Relaxed structures from a DFT study of Na on Zr's site in HfZrO4 (P-1)

They can include metastable forms and reference structures, such as a clean host or a free molecule. Learned potentials proposed many of the starting structures, and made any amorphous part.

A periodic cell (Hf24NaO96Zr23, charge -2, atomic moments summing to 0.8 μB), relaxed in r2SCAN:
144
Lattice="4.2063 -10.4216 -5.2528 -4.2767 -10.3946 5.2606 -6.9153 -0.0147 -10.4522" pbc="T T T"
Zr -3.558 -10.643 -14.141
O -2.657 -8.996 -13.08
O -4.293 -6.127 -12.256
O -4.35 -11.304 -12.239
Na -0.992 -10.307 -12.022
Hf -3.095 -7.689 -11.563
Hf -3.138 -12.799 -11.544
O -4.871 -8.688 -11.26
O -4.876 -13.905 -11.248
O -6.752 -16.902 -10.56
O -6.731 -11.707 -10.553
O -6.706 -6.503 -10.556
O -6.67 -1.297 -10.576
O -1.661 -11.813 -10.469
O -2.115 -9.061 -10.244
O -3.933 -17.353 -9.661
O -3.977 -12.127 -9.651
O -3.908 -6.942 -9.648
Hf -5.625 -13.242 -9.355
Hf -5.596 -8.046 -9.358
Hf -0.512 -8.038 -9.364
Hf -5.665 -18.479 -9.344
Hf -5.613 -2.843 -9.343
Zr -2.691 -10.646 -8.974
Zr -7.852 -15.871 -8.904
Zr -2.732 -15.87 -8.95
Zr -7.839 -10.652 -8.913
Zr -2.709 -5.454 -8.944
Zr -7.816 -5.448 -8.908
O 0.685 -9.56 -8.736
O -4.445 -14.746 -8.633
O -4.453 -9.554 -8.643
O -4.432 -4.361 -8.649
O -1.11 -6.58 -7.961
O -6.348 -1.488 -7.986
O -6.237 -16.957 -7.934
O -6.27 -11.787 -7.933
O -1.103 -11.773 -7.931
O -6.242 -6.602 -7.934
O -6.765 -14.27 -7.695
O -1.634 -14.264 -7.729
O -6.758 -9.084 -7.703
O -1.588 -9.073 -7.696
O -6.734 -3.927 -7.686
O -3.46 -16.556 -7.007
O -8.563 -11.288 -6.98
O -3.429 -11.306 -7.022
O 1.713 -11.287 -7.048
O -8.545 -6.089 -7.001
O -3.407 -6.104 -7.012
Zr -0.026 -10.211 -6.75
Zr -5.194 -15.403 -6.725
Zr -5.163 -10.212 -6.723
Zr -5.145 -5.002 -6.72
Hf -2.185 -17.978 -6.313
Hf -7.403 -12.806 -6.273
Hf -2.261 -12.805 -6.312
Hf -7.386 -7.62 -6.288
Hf -2.239 -7.612 -6.302
O -3.986 -18.986 -6.063
O 1.16 -8.675 -6.069
O -9.139 -8.629 -6.072
O -9.12 -13.89 -6.01
O -3.969 -13.902 -6.02
O -3.946 -8.697 -6.018
O -3.959 -3.466 -6.036
O -5.819 -16.904 -5.32
O -0.673 -16.886 -5.338
O -5.834 -11.709 -5.32
O -0.682 -11.696 -5.336
O -5.796 -6.512 -5.319
O -0.672 -6.502 -5.347
O -6.306 -14.354 -5.091
O -1.159 -14.341 -5.11
O -6.27 -9.135 -5.101
O -1.145 -9.149 -5.102
O -6.278 -3.983 -5.093
O -1.113 -3.957 -5.101
O -3.013 -17.347 -4.406
O -8.149 -12.199 -4.365
O -2.999 -12.163 -4.415
O 2.114 -12.153 -4.445
O -2.989 -6.962 -4.405
O 2.135 -6.97 -4.439
O -2.96 -1.786 -4.389
Hf -4.74 -13.22 -4.118
Hf 0.418 -13.228 -4.141
Hf -4.718 -8.043 -4.131
Hf 0.423 -8.043 -4.141
Hf -4.728 -2.793 -4.144
Zr -1.837 -15.837 -3.693
Zr -1.81 -10.645 -3.696
Zr -1.8 -5.436 -3.701
Zr -7.042 -10.618 -3.62
O -8.685 -9.523 -3.569
O 1.545 -9.576 -3.453
O 1.568 -14.754 -3.44
O -3.56 -14.732 -3.405
O -3.531 -9.545 -3.422
O -3.531 -4.348 -3.426
O -0.253 -16.984 -2.727
O -5.263 -11.785 -2.714
O -0.236 -11.785 -2.721
O -0.215 -6.58 -2.727
O -5.334 -6.544 -2.708
O -0.766 -19.469 -2.518
O -5.876 -14.264 -2.472
O -0.731 -14.266 -2.48
O -0.735 -9.059 -2.483
O -5.821 -9.021 -2.484
O -0.694 -3.86 -2.484
O -2.558 -16.485 -1.776
O -2.522 -11.282 -1.766
O -2.513 -6.078 -1.772
O -7.492 -11.229 -1.731
Zr -4.292 -15.386 -1.492
Zr 0.853 -15.397 -1.505
Zr -4.28 -10.213 -1.515
Zr 0.863 -10.195 -1.516
Zr -4.234 -4.955 -1.513
Zr 0.901 -5.006 -1.515
Hf -1.384 -18.009 -1.083
Hf -6.507 -12.775 -1.063
Hf -1.368 -12.808 -1.065
Hf -1.357 -7.604 -1.072
Hf -1.321 -2.378 -1.071
O -3.089 -13.876 -0.781
O -3.087 -8.667 -0.796
O -3.048 -3.451 -0.799
O -4.915 -11.691 -0.07
O -0.313 -19.553 0.072
O -0.286 -14.341 0.136
O -5.408 -9.124 0.126
O -0.27 -9.136 0.131
O -0.252 -3.933 0.129
O -2.118 -12.167 0.843
O -2.102 -6.962 0.836
Hf -3.841 -13.234 1.126
Hf -3.819 -8.029 1.114
Zr -6.062 -10.64 1.535
O -2.671 -14.753 1.82
O -2.668 -9.556 1.797
O -4.476 -11.764 2.529
Zr -3.385 -10.175 3.736

A periodic cell (Hf12NaO48Zr11, charge +1), relaxed in HSE06:
72
Lattice="-6.0065 5.1987 -5.2178 -6.0416 -5.2094 -5.2139 -3.3502 0.0228 10.493" pbc="T T T"
O -8.951 0.503 -7.111
Na -10.901 0.086 -6.625
O -8.897 1.597 -6.267
Hf -7.272 -2.579 -6.222
O -6.281 -3.969 -5.164
O -11.026 -1.423 -5.17
O -6.213 1.248 -5.113
O -11.44 1.36 -4.952
O -8.143 -1.647 -4.56
O -8.14 3.392 -4.535
Hf -9.85 -2.788 -4.137
Hf -4.767 -2.778 -4.082
Hf -9.889 2.377 -4.056
Zr -12.001 -0.248 -3.666
Zr -6.908 -0.218 -3.69
O -8.617 0.889 -3.412
O -5.478 3.722 -2.78
O -6.002 -3.747 -2.656
O -10.427 -1.366 -2.653
O -5.285 -1.315 -2.684
O -5.792 1.27 -2.468
O -10.902 1.321 -2.401
O -7.66 -0.96 -1.866
O -12.758 -0.941 -1.778
O -2.46 -0.87 -1.8
O -7.686 4.274 -1.832
Zr -14.42 0.199 -1.477
Zr -9.311 0.199 -1.515
Zr -4.215 0.186 -1.502
Hf -6.447 -2.429 -1.08
Hf -6.441 2.786 -1.071
O -3.065 1.834 -0.898
O -8.172 -3.544 -0.721
O -8.121 1.665 -0.745
O -9.989 -1.275 -0.052
O -4.879 -1.318 -0.104
O -5.326 1.203 0.13
O -10.435 1.26 0.145
O -7.285 -1.654 0.788
O -7.289 3.572 0.786
O -12.324 -1.657 0.955
Hf -8.9 -2.861 1.121
Hf -8.87 2.404 1.111
Zr -0.945 -0.284 1.521
Zr -11.014 -0.186 1.451
Zr -6.029 -0.238 1.529
O -2.657 0.835 1.77
O -7.663 -4.245 1.935
O -7.702 0.895 1.886
O -12.679 0.948 2.065
O -4.488 -1.375 2.52
O -9.516 3.882 2.523
O -9.828 -1.325 2.677
O -10 -3.883 2.755
O -4.935 1.342 2.772
O -9.967 1.376 2.752
O -6.825 -0.98 3.437
Zr -3.345 0.211 3.707
Zr -8.426 0.248 3.773
Hf -10.547 2.891 4.136
Hf -5.596 -2.408 4.215
Hf -5.526 2.797 4.185
O -7.24 1.726 4.498
O -7.209 -3.632 4.689
O -4.04 -1.278 5.12
O -9.087 -1.313 5.209
O -9.073 3.951 5.151
O -4.452 1.281 5.382
O -6.326 -1.738 6.107
Hf -8.014 2.386 6.403
Zr -5.135 -0.218 6.779
O -6.823 0.884 7.085

A periodic cell (Hf12NaO48Zr11, charge -1), relaxed in HSE06:
72
Lattice="-6.0065 5.1987 -5.2178 -6.0416 -5.2094 -5.2139 -3.3502 0.0228 10.493" pbc="T T T"
O -8.401 -0.937 -7.066
O -9.131 1.838 -6.933
Na -10.353 0.021 -6.68
Hf -7.38 -2.405 -6.289
O -11.027 -1.412 -5.169
O -6.259 -3.97 -5.131
O -6.276 1.255 -5.11
O -11.363 1.349 -4.968
O -8.183 3.322 -4.571
O -8.102 -1.77 -4.373
Hf -9.863 -2.807 -4.104
Hf -4.776 -2.805 -4.067
Hf -9.914 2.415 -3.986
Zr -12.025 -0.236 -3.68
Zr -6.95 -0.227 -3.669
O -8.677 0.86 -3.434
O -5.485 3.756 -2.787
O -5.325 -1.321 -2.685
O -5.969 -3.821 -2.622
O -10.469 -1.337 -2.642
O -5.826 1.298 -2.468
O -10.935 1.336 -2.366
O -7.729 4.247 -1.863
O -12.831 -0.947 -1.825
O -7.656 -0.919 -1.792
O -2.454 -0.757 -1.793
Zr -14.487 0.237 -1.457
Zr -9.351 0.195 -1.454
Zr -4.236 0.228 -1.488
Hf -6.397 -2.461 -1.088
Hf -6.453 2.837 -1.074
O -8.147 -3.537 -0.75
O -8.155 1.691 -0.753
O -3.071 1.75 -0.773
O -10.034 -1.277 -0.051
O -4.854 -1.3 -0.09
O -5.376 1.217 0.138
O -10.463 1.275 0.208
O -7.216 -1.686 0.777
O -12.432 -1.586 0.827
O -7.319 3.607 0.758
Hf -8.895 -2.811 1.125
Hf -8.901 2.39 1.119
Zr -6.041 -0.227 1.538
Zr -0.924 -0.244 1.509
Zr -11.109 -0.256 1.668
O -2.68 0.797 1.79
O -7.686 -4.229 1.94
O -7.669 0.938 1.882
O -12.58 1.297 2.215
O -9.472 -1.317 2.51
O -9.578 3.879 2.514
O -4.493 -1.355 2.555
O -10.033 -3.821 2.77
O -9.944 1.356 2.784
O -4.928 1.361 2.783
O -6.799 -0.955 3.435
Zr -3.346 0.231 3.727
Zr -8.447 0.221 3.774
Hf -10.67 2.859 4.079
Hf -5.571 2.849 4.194
Hf -5.602 -2.394 4.262
O -7.252 1.702 4.511
O -7.206 -3.636 4.707
O -4.048 -1.255 5.137
O -9.148 3.946 5.12
O -9.135 -1.281 5.193
O -4.455 1.308 5.389
O -6.394 -1.608 6.061
Hf -8.075 2.407 6.37
Zr -5.159 -0.16 6.781
O -6.836 0.977 7.116

A periodic cell (Hf12NaO48Zr11, charge -2, net moment 1 μB), relaxed in HSE06:
72
Lattice="-6.0065 5.1987 -5.2178 -6.0416 -5.2094 -5.2139 -3.3502 0.0228 10.493" pbc="T T T"
O -8.369 -0.857 -7.004
Na -10.333 0.101 -6.756
Hf -7.357 -2.374 -6.306
O -9.047 1.805 -6.051
O -11.002 -1.384 -5.192
O -6.25 -3.968 -5.139
O -6.27 1.272 -5.089
O -11.44 1.36 -4.957
O -8.086 -1.776 -4.372
O -8.078 3.48 -4.415
Hf -9.849 -2.798 -4.116
Hf -9.832 2.394 -4.066
Zr -6.912 -0.25 -3.669
Zr -12.018 -0.216 -3.697
O -8.635 0.863 -3.44
O -5.46 3.729 -2.767
O -10.449 -1.333 -2.659
O -5.301 -1.346 -2.694
O -5.982 -3.785 -2.582
O -5.804 1.28 -2.453
O -10.907 1.345 -2.412
O -12.767 -0.851 -1.758
O -7.633 -0.888 -1.778
O -2.52 -0.939 -1.8
O -7.66 4.341 -1.755
Zr -9.354 0.203 -1.461
Zr -4.237 0.204 -1.489
Zr -14.473 0.271 -1.488
Hf -6.421 -2.455 -1.074
Hf -6.436 2.842 -1.061
O -8.208 -3.451 -0.778
O -8.166 1.724 -0.776
O -3.052 1.732 -0.805
O -10.045 -1.257 -0.062
O -4.855 -1.295 -0.093
O -5.365 1.221 0.136
O -10.472 1.296 0.165
O -7.219 -1.696 0.827
O -7.262 3.523 0.829
O -12.349 -1.76 0.88
Hf -8.935 -2.788 1.127
Hf -8.919 2.394 1.117
Zr -6.035 -0.221 1.545
Zr -11.242 -0.189 1.644
Zr -0.869 -0.196 1.565
O -12.862 0.911 1.695
O -7.762 -4.309 1.832
O -2.663 0.836 1.812
O -7.729 0.898 1.843
O -9.465 -1.345 2.545
O -4.463 -1.348 2.533
O -9.552 3.898 2.538
O -10.084 -3.841 2.76
O -10.017 1.399 2.791
O -4.939 1.379 2.759
O -6.731 -0.829 3.472
Zr -8.48 0.217 3.746
Zr -3.342 0.251 3.722
Hf -5.577 -2.373 4.198
Hf -5.571 2.84 4.186
Hf -10.582 2.895 4.201
O -7.328 -3.391 4.404
O -7.304 1.752 4.457
O -4.01 -1.24 5.143
O -9.07 3.967 5.144
O -9.138 -1.237 5.186
O -4.479 1.288 5.372
O -6.324 -1.697 6.07
Hf -8.068 -2.835 6.387
Hf -8.039 2.386 6.388
Zr -5.136 -0.205 6.777
O -6.845 0.88 7.094

A periodic cell (Hf12NaO48Zr11, charge -3), relaxed in HSE06:
72
Lattice="-6.0065 5.1987 -5.2178 -6.0416 -5.2094 -5.2139 -3.3502 0.0228 10.493" pbc="T T T"
O -8.407 -0.943 -7.067
Na -10.272 0.149 -6.725
Hf -7.356 -2.383 -6.311
Hf -7.392 2.803 -6.27
O -9.046 1.827 -5.963
O -10.996 -1.37 -5.187
O -6.25 -3.976 -5.14
O -6.253 1.251 -5.079
O -11.495 1.352 -4.96
O -8.096 -1.759 -4.382
O -8.079 3.503 -4.371
Hf -9.793 2.344 -4.165
Hf -9.854 -2.799 -4.115
Zr -6.91 -0.253 -3.667
Zr -12.026 -0.213 -3.698
O -8.614 0.858 -3.364
O -5.443 3.746 -2.759
O -10.452 -1.342 -2.652
O -5.297 -1.34 -2.708
O -5.973 -3.78 -2.589
O -5.814 1.294 -2.452
O -10.923 1.315 -2.42
O -12.787 -0.871 -1.77
O -7.633 -0.9 -1.772
O -2.503 -0.845 -1.809
O -7.653 4.348 -1.748
Zr -14.51 0.223 -1.484
Zr -9.349 0.218 -1.456
Zr -4.24 0.217 -1.496
Hf -6.417 -2.461 -1.077
Hf -6.427 2.855 -1.053
O -8.218 -3.455 -0.783
O -8.154 1.725 -0.76
O -3.051 1.728 -0.787
O -10.052 -1.262 -0.059
O -4.893 -1.262 -0.101
O -5.368 1.238 0.142
O -10.472 1.293 0.159
O -12.373 -1.742 0.84
O -7.231 -1.7 0.826
O -7.265 3.517 0.834
Hf -8.934 -2.798 1.123
Hf -8.93 2.393 1.127
Zr -6.027 -0.235 1.539
Zr -11.237 -0.209 1.633
Zr -0.848 -0.198 1.562
O -12.839 0.924 1.703
O -7.783 -4.329 1.831
O -2.651 0.849 1.816
O -7.73 0.899 1.846
O -4.469 -1.355 2.515
O -9.459 -1.345 2.538
O -9.577 3.886 2.511
O -10.086 -3.838 2.756
O -10.03 1.369 2.791
O -4.941 1.369 2.754
O -6.741 -0.848 3.459
Zr -8.486 0.221 3.744
Zr -3.346 0.236 3.711
Hf -5.576 -2.388 4.168
Hf -5.572 2.838 4.179
O -7.331 -3.424 4.397
O -7.293 1.735 4.451
O -4.017 -1.25 5.123
O -9.104 3.946 5.141
O -9.143 -1.251 5.173
O -4.482 1.283 5.367
O -6.332 -1.695 6.052
Hf -8.058 -2.845 6.381
Hf -8.062 2.403 6.368
Zr -5.147 -0.208 6.771
O -6.855 0.903 7.081

A periodic cell (Hf12NaO48Zr11, charge -2, net moment 1 μB), relaxed in HSE06:
72
Lattice="-6.0065 5.1987 -5.2178 -6.0416 -5.2094 -5.2139 -3.3502 0.0228 10.493" pbc="T T T"
O -8.176 -0.834 -7.016
Na -10.283 0.16 -6.728
Hf -7.397 2.809 -6.271
Hf -7.31 -2.51 -6.224
O -9.06 1.838 -5.982
O -10.982 -1.362 -5.196
O -6.252 -3.983 -5.131
O -6.254 1.248 -5.09
O -11.5 1.354 -4.968
O -8.095 -1.778 -4.382
O -8.076 3.494 -4.365
Hf -9.796 2.353 -4.171
Hf -9.867 -2.799 -4.105
Zr -6.905 -0.255 -3.671
Zr -12.017 -0.207 -3.698
O -8.618 0.848 -3.393
O -10.453 -1.35 -2.659
O -5.287 -1.341 -2.698
O -5.424 3.743 -2.744
O -5.975 -3.774 -2.591
O -5.817 1.292 -2.46
O -10.919 1.324 -2.432
O -12.768 -0.866 -1.757
O -7.629 -0.904 -1.784
O -2.492 -0.82 -1.791
O -7.65 4.345 -1.746
Zr -14.488 0.198 -1.49
Zr -9.331 0.22 -1.491
Zr -4.252 0.208 -1.501
Hf -6.428 -2.464 -1.075
Hf -6.424 2.846 -1.052
O -8.232 -3.461 -0.774
O -8.157 1.726 -0.764
O -3.072 1.781 -0.823
O -10.045 -1.25 -0.077
O -4.919 -1.262 -0.095
O -5.367 1.24 0.14
O -10.479 1.303 0.13
O -7.276 -1.695 0.842
O -7.247 3.511 0.84
O -12.347 -1.746 0.872
Hf -8.947 -2.824 1.109
Hf -8.921 2.415 1.121
Zr -6.049 -0.232 1.539
Zr -11.216 -0.135 1.493
Zr -0.853 -0.217 1.58
O -12.865 0.866 1.702
O -7.781 -4.332 1.825
O -2.656 0.842 1.804
O -7.758 0.891 1.85
O -4.492 -1.348 2.513
O -9.57 3.896 2.514
O -9.626 -1.318 2.571
O -10.067 -3.845 2.765
O -10.045 1.397 2.759
O -4.954 1.363 2.755
O -6.788 -0.856 3.46
Zr -3.355 0.223 3.7
Zr -8.509 0.25 3.755
Hf -5.595 -2.378 4.15
Hf -5.568 2.828 4.176
O -7.337 -3.428 4.408
O -7.301 1.747 4.449
O -4.026 -1.254 5.117
O -9.124 -1.273 5.189
O -9.1 3.945 5.152
O -4.488 1.281 5.367
O -6.311 -1.728 6.075
Hf -8.045 -2.836 6.395
Hf -8.056 2.402 6.37
Zr -5.152 -0.209 6.777
O -6.863 0.887 7.07

A periodic cell (Hf12NaO48Zr11, net moment 1 μB), relaxed in HSE06:
72
Lattice="-6.0065 5.1987 -5.2178 -6.0416 -5.2094 -5.2139 -3.3502 0.0228 10.493" pbc="T T T"
O -8.408 -0.874 -7.089
O -9.189 1.902 -7.042
Na -10.39 -0.023 -6.66
Hf -7.424 -2.394 -6.32
O -6.301 -3.955 -5.168
O -11.034 -1.427 -5.163
O -6.264 1.277 -5.094
O -11.315 1.345 -4.987
O -8.171 3.327 -4.571
O -8.112 -1.762 -4.394
Hf -9.868 -2.815 -4.102
Hf -4.875 -2.755 -4.144
Hf -9.914 2.433 -3.962
Zr -12.014 -0.241 -3.68
Zr -6.97 -0.213 -3.66
O -8.677 0.872 -3.424
O -5.483 3.75 -2.776
O -5.344 -1.321 -2.69
O -5.937 -3.829 -2.647
O -10.462 -1.337 -2.643
O -5.817 1.288 -2.46
O -10.933 1.34 -2.358
O -7.736 4.237 -1.865
O -12.82 -0.941 -1.823
O -7.664 -0.926 -1.796
O -2.477 -0.861 -1.805
Zr -9.351 0.192 -1.453
Zr -4.245 0.207 -1.483
Zr -14.476 0.256 -1.474
Hf -6.397 -2.459 -1.087
Hf -6.461 2.825 -1.07
O -3.085 1.743 -0.794
O -8.127 -3.557 -0.747
O -8.162 1.687 -0.742
O -10.017 -1.291 -0.053
O -4.848 -1.31 -0.087
O -5.38 1.202 0.14
O -10.475 1.259 0.228
O -7.21 -1.691 0.769
O -12.399 -1.595 0.844
O -7.326 3.614 0.758
Hf -8.887 -2.834 1.112
Hf -8.897 2.401 1.122
Zr -6.051 -0.225 1.541
Zr -0.925 -0.235 1.528
Zr -11.028 -0.287 1.632
O -2.674 0.804 1.799
O -7.662 -4.215 1.947
O -7.688 0.934 1.891
O -12.57 1.398 2.252
O -9.466 -1.335 2.507
O -9.548 3.896 2.531
O -4.505 -1.342 2.57
O -10.045 -3.829 2.75
O -9.963 1.371 2.804
O -4.933 1.364 2.78
O -6.808 -0.958 3.448
Zr -3.354 0.224 3.729
Zr -8.435 0.235 3.777
Hf -10.553 2.893 4.14
Hf -5.569 2.844 4.189
Hf -5.612 -2.402 4.264
O -7.257 1.712 4.519
O -7.218 -3.642 4.726
O -9.114 3.965 5.137
O -9.162 -1.265 5.177
O -4.064 -1.273 5.155
O -4.447 1.289 5.376
O -6.412 -1.651 6.076
Hf -8.042 2.401 6.401
Zr -5.156 -0.184 6.784
O -6.823 0.949 7.125

A periodic cell (Hf12NaO48Zr11, charge +1), relaxed in DD-RSH-CAM:
72
Lattice="-6.0065 5.1987 -5.2178 -6.0416 -5.2094 -5.2139 -3.3502 0.0228 10.493" pbc="T T T"
O -8.957 0.531 -7.137
Na -10.885 0.076 -6.613
O -8.886 1.596 -6.262
Hf -7.267 -2.588 -6.218
O -6.271 -3.965 -5.158
O -11.04 -1.44 -5.166
O -6.199 1.244 -5.108
O -11.431 1.352 -4.948
O -8.145 -1.642 -4.569
O -8.145 3.399 -4.545
Hf -9.846 -2.795 -4.136
Hf -4.768 -2.769 -4.087
Hf -9.889 2.38 -4.054
Zr -12.006 -0.252 -3.668
Zr -6.916 -0.22 -3.691
O -8.61 0.898 -3.398
O -5.491 3.721 -2.782
O -5.977 -3.753 -2.651
O -10.438 -1.361 -2.658
O -5.301 -1.309 -2.689
O -5.784 1.269 -2.464
O -10.889 1.322 -2.397
O -7.67 -0.969 -1.879
O -12.77 -0.954 -1.795
O -2.475 -0.884 -1.825
O -7.699 4.258 -1.847
Zr -14.415 0.197 -1.474
Zr -9.31 0.197 -1.517
Zr -4.218 0.184 -1.502
Hf -6.452 -2.435 -1.081
Hf -6.452 2.782 -1.072
O -3.049 1.797 -0.864
O -8.165 -3.56 -0.706
O -8.114 1.647 -0.73
O -10.001 -1.273 -0.054
O -4.894 -1.324 -0.112
O -5.316 1.195 0.136
O -10.427 1.26 0.151
O -7.291 -1.649 0.775
O -7.301 3.584 0.771
O -12.337 -1.636 0.94
Hf -8.893 -2.867 1.124
Hf -8.869 2.405 1.113
Zr -11.014 -0.188 1.446
Zr -0.949 -0.284 1.527
Zr -6.038 -0.239 1.525
O -2.642 0.844 1.797
O -7.655 -4.244 1.947
O -7.687 0.909 1.901
O -12.635 1.005 2.069
O -4.504 -1.371 2.509
O -9.531 3.881 2.518
O -9.846 -1.327 2.674
O -9.985 -3.891 2.763
O -4.92 1.34 2.781
O -9.95 1.371 2.758
O -6.836 -0.985 3.419
Zr -3.342 0.21 3.71
Zr -8.419 0.252 3.775
Hf -10.553 2.892 4.131
Hf -5.602 -2.406 4.212
Hf -5.528 2.796 4.184
O -7.23 1.714 4.515
O -7.207 -3.635 4.69
O -4.053 -1.276 5.113
O -9.087 3.955 5.147
O -9.097 -1.314 5.205
O -4.441 1.285 5.389
O -6.342 -1.711 6.081
Hf -8.016 2.387 6.404
Zr -5.141 -0.217 6.778
O -6.812 0.905 7.106

A periodic cell (Hf12NaO48Zr11, charge -1), relaxed in DD-RSH-CAM:
72
Lattice="-6.0065 5.1987 -5.2178 -6.0416 -5.2094 -5.2139 -3.3502 0.0228 10.493" pbc="T T T"
O -8.422 -0.977 -7.102
O -9.112 1.804 -6.914
Na -10.351 0.012 -6.685
Hf -7.385 -2.409 -6.289
O -11.043 -1.422 -5.172
O -6.246 -3.966 -5.124
O -6.261 1.255 -5.101
O -11.357 1.354 -4.956
O -8.188 3.333 -4.583
O -8.117 -1.746 -4.397
Hf -9.861 -2.806 -4.104
Hf -4.772 -2.801 -4.066
Hf -9.911 2.42 -3.983
Zr -12.031 -0.236 -3.684
Zr -6.954 -0.227 -3.669
O -8.662 0.881 -3.413
O -5.504 3.75 -2.796
O -10.485 -1.33 -2.65
O -5.337 -1.32 -2.69
O -5.954 -3.818 -2.621
O -5.812 1.293 -2.46
O -10.918 1.341 -2.357
O -7.742 4.232 -1.88
O -12.842 -0.96 -1.844
O -7.668 -0.935 -1.811
O -2.473 -0.781 -1.823
Zr -14.479 0.24 -1.452
Zr -9.348 0.197 -1.455
Zr -4.233 0.227 -1.487
Hf -6.402 -2.461 -1.086
Hf -6.462 2.834 -1.077
O -8.134 -3.554 -0.727
O -8.142 1.672 -0.73
O -3.055 1.721 -0.749
O -10.045 -1.276 -0.06
O -4.869 -1.301 -0.096
O -5.362 1.214 0.149
O -10.453 1.281 0.216
O -7.332 3.621 0.74
O -7.229 -1.669 0.761
O -12.437 -1.579 0.806
Hf -8.891 -2.809 1.129
Hf -8.899 2.391 1.122
Zr -6.05 -0.226 1.536
Zr -0.926 -0.241 1.512
Zr -11.116 -0.256 1.666
O -2.661 0.822 1.817
O -7.657 0.954 1.902
O -7.673 -4.212 1.961
O -12.567 1.315 2.227
O -9.485 -1.31 2.502
O -4.507 -1.348 2.544
O -9.592 3.881 2.507
O -10.018 -3.826 2.78
O -9.931 1.354 2.791
O -4.912 1.362 2.791
O -6.811 -0.968 3.416
Zr -3.339 0.234 3.73
Zr -8.441 0.221 3.776
Hf -10.672 2.863 4.074
Hf -5.572 2.85 4.192
Hf -5.605 -2.392 4.26
O -7.241 1.688 4.529
O -7.199 -3.642 4.721
O -4.061 -1.255 5.127
O -9.158 3.949 5.113
O -9.147 -1.284 5.187
O -4.441 1.311 5.399
O -6.405 -1.594 6.041
Hf -8.07 2.406 6.371
Zr -5.165 -0.159 6.777
O -6.825 0.993 7.134

A periodic cell (Hf12NaO48Zr11, charge -2, net moment 1 μB), relaxed in DD-RSH-CAM:
72
Lattice="-6.0065 5.1987 -5.2178 -6.0416 -5.2094 -5.2139 -3.3502 0.0228 10.493" pbc="T T T"
O -8.388 -0.906 -7.043
Na -10.329 0.087 -6.758
Hf -7.358 -2.379 -6.305
O -9.028 1.763 -6.02
O -11.019 -1.395 -5.193
O -6.233 -3.968 -5.13
O -6.263 1.277 -5.082
O -11.43 1.366 -4.942
O -8.1 -1.755 -4.392
O -8.089 3.504 -4.438
Hf -9.848 -2.798 -4.115
Hf -9.833 2.401 -4.058
Zr -12.024 -0.218 -3.7
Zr -6.917 -0.249 -3.67
O -8.622 0.886 -3.418
O -5.482 3.723 -2.779
O -10.465 -1.328 -2.668
O -5.316 -1.342 -2.703
O -5.971 -3.788 -2.577
O -10.892 1.348 -2.402
O -5.788 1.275 -2.444
O -2.53 -0.955 -1.826
O -12.784 -0.872 -1.784
O -7.648 -0.908 -1.801
O -7.679 4.32 -1.777
Zr -9.35 0.203 -1.462
Zr -4.229 0.2 -1.487
Zr -14.465 0.274 -1.488
Hf -6.423 -2.456 -1.075
Hf -6.443 2.839 -1.064
O -8.193 -3.473 -0.755
O -8.153 1.701 -0.752
O -3.038 1.707 -0.778
O -10.054 -1.259 -0.075
O -4.863 -1.3 -0.101
O -5.351 1.218 0.145
O -10.46 1.3 0.171
O -7.229 -1.674 0.804
O -7.279 3.545 0.805
O -12.369 -1.735 0.852
Hf -8.929 -2.784 1.128
Hf -8.917 2.393 1.118
Zr -6.042 -0.219 1.543
Zr -11.248 -0.19 1.643
Zr -0.875 -0.193 1.567
O -12.836 0.946 1.727
O -2.648 0.859 1.839
O -7.745 -4.285 1.854
O -7.715 0.919 1.865
O -9.475 -1.338 2.535
O -4.478 -1.342 2.526
O -9.565 3.902 2.531
O -10.065 -3.843 2.768
O -10.003 1.398 2.801
O -4.925 1.376 2.769
O -6.75 -0.851 3.446
Zr -8.477 0.218 3.746
Zr -3.338 0.254 3.726
Hf -5.581 -2.369 4.199
Hf -5.575 2.841 4.183
Hf -10.584 2.903 4.196
O -7.312 -3.414 4.428
O -7.29 1.728 4.48
O -4.023 -1.24 5.136
O -9.081 3.967 5.131
O -9.152 -1.236 5.177
O -4.466 1.294 5.383
O -6.338 -1.668 6.046
Hf -8.062 -2.834 6.39
Hf -8.038 2.384 6.387
Zr -5.14 -0.202 6.776
O -6.827 0.904 7.118
